Relaxed surfaces of GeSiCo6 (P-3m1)

Miller indices refer to the conventional cell with roughly a = 5.0 Å, c = 8.1 Å. A slab's termination, or an adsorbate's site, needn't be the most stable one. Unless it was free, the lattice is the bulk crystal's, which may come from another functional.

A (0001) slab (24 Co, 4 Ge and 4 Si atoms, net moment 36.1 μB), relaxed in r2SCAN:
32
Lattice="4.9773 0 0 -2.4887 4.3105 0 0 0 28.4347" pbc="T T F"
Ge 0 2.874 6.816
Co 1.234 0.712 7.119
Co 3.744 0.712 7.119
Co 2.489 2.886 7.119
Si 2.489 1.437 9.13
Co 0 1.47 9.12
Co -1.215 3.575 9.12
Co 1.215 3.575 9.12
Co 1.257 0.726 11.098
Co 3.72 0.726 11.098
Co 2.489 2.859 11.098
Si 0 2.874 11.171
Co 0 1.438 13.134
Co -1.244 3.592 13.134
Co 1.244 3.592 13.134
Ge 2.489 1.437 13.222
Ge 0 2.874 15.212
Co 1.245 0.719 15.301
Co 3.732 0.719 15.301
Co 2.489 2.873 15.301
Si 2.489 1.437 17.264
Co 0 1.452 17.337
Co -1.231 3.585 17.337
Co 1.231 3.585 17.337
Co 1.273 0.735 19.315
Co 3.704 0.735 19.315
Co 2.489 2.84 19.315
Si 0 2.874 19.305
Co 0 1.424 21.316
Co -1.255 3.598 21.316
Co 1.255 3.598 21.316
Ge 2.489 1.437 21.619

A (0001) slab with O added as an adsorbate (72 Co, 12 Ge, 1 O and 12 Si atoms, net moment 108.8 μB), relaxed in r2SCAN with the first 48 atoms held:
97
Lattice="0 8.621 0 -7.466 4.3105 0 0 0 28.4347" pbc="T T F"
Ge -4.977 2.874 5.566
Ge 0 2.874 5.566
Ge -2.489 7.184 5.566
Co -1.234 0.712 5.869
Co -2.489 2.886 5.869
Co -6.232 5.023 5.869
Co -3.722 5.023 5.869
Co -1.255 5.023 5.869
Co -4.977 7.197 5.869
Co 0 7.197 5.869
Co -6.211 9.333 5.869
Co -3.744 9.333 5.869
Si -2.489 1.437 7.88
Co 0 1.47 7.87
Co -6.193 3.575 7.87
Co -3.762 3.575 7.87
Co -1.215 3.575 7.87
Si -4.977 5.747 7.88
Si 0 5.747 7.88
Co -2.489 5.781 7.87
Co -6.251 7.886 7.87
Co -3.704 7.886 7.87
Co -1.273 7.886 7.87
Co -4.977 10.091 7.87
Co -1.257 0.726 9.848
Co -2.489 2.859 9.848
Co -6.209 5.036 9.848
Co -3.746 5.036 9.848
Co -1.231 5.036 9.848
Co -4.977 7.169 9.848
Co 0 7.169 9.848
Co -6.235 9.347 9.848
Co -3.72 9.347 9.848
Si -4.977 2.874 9.921
Si 0 2.874 9.921
Si -2.489 7.184 9.921
Co 0 1.438 11.884
Co -6.221 3.592 11.884
Co -3.734 3.592 11.884
Co -1.244 3.592 11.884
Co -2.489 5.748 11.884
Co -6.222 7.902 11.884
Co -3.732 7.902 11.884
Co -1.245 7.902 11.884
Co -4.977 10.059 11.884
Ge -2.489 1.437 11.972
Ge -4.977 5.747 11.972
Ge 0 5.747 11.972
Ge -4.983 2.877 13.959
Co -2.494 2.873 14.048
Ge 0 2.867 13.959
Co -3.731 5.033 14.048
Co -1.241 5.025 14.048
Co -4.972 7.184 14.048
Ge -2.483 7.188 13.959
Co -6.225 9.335 14.048
Co -3.735 9.344 14.048
Co -1.246 0.719 14.061
Co -6.22 5.03 14.061
Co 0 7.183 14.061
Si -2.494 1.44 16.014
Si 0 5.741 16.014
Si -4.972 5.751 16.014
Co 0 1.446 16.107
Co -6.214 3.588 16.107
Co -3.76 3.589 16.076
Co -1.228 3.57 16.076
Co -2.477 5.772 16.076
Co -6.238 7.88 16.076
Co -3.706 7.9 16.076
Co -1.252 7.898 16.107
Co -4.989 10.083 16.076
Co -2.504 2.847 18.037
Co -1.214 5.029 18.037
Co -3.748 5.055 18.037
Co -4.962 7.158 18.037
Co -6.252 9.34 18.037
Co -3.718 9.366 18.037
Co -1.275 0.736 18.087
Si -4.994 2.883 18.087
Si 0 2.855 18.087
Co -6.191 5.047 18.087
Co 0 7.148 18.087
Si -2.472 7.194 18.087
Co 0 1.485 20.13
Co -6.18 3.568 20.13
Co -3.721 3.627 20.051
Co -1.281 3.585 20.051
Co -2.464 5.719 20.051
Co -6.185 7.895 20.051
Co -3.745 7.938 20.051
Co -1.286 7.879 20.13
Co -5.002 10.03 20.051
Ge -2.55 1.472 20.303
Ge 0 5.677 20.303
Ge -4.916 5.783 20.303
O 0 0 21.268
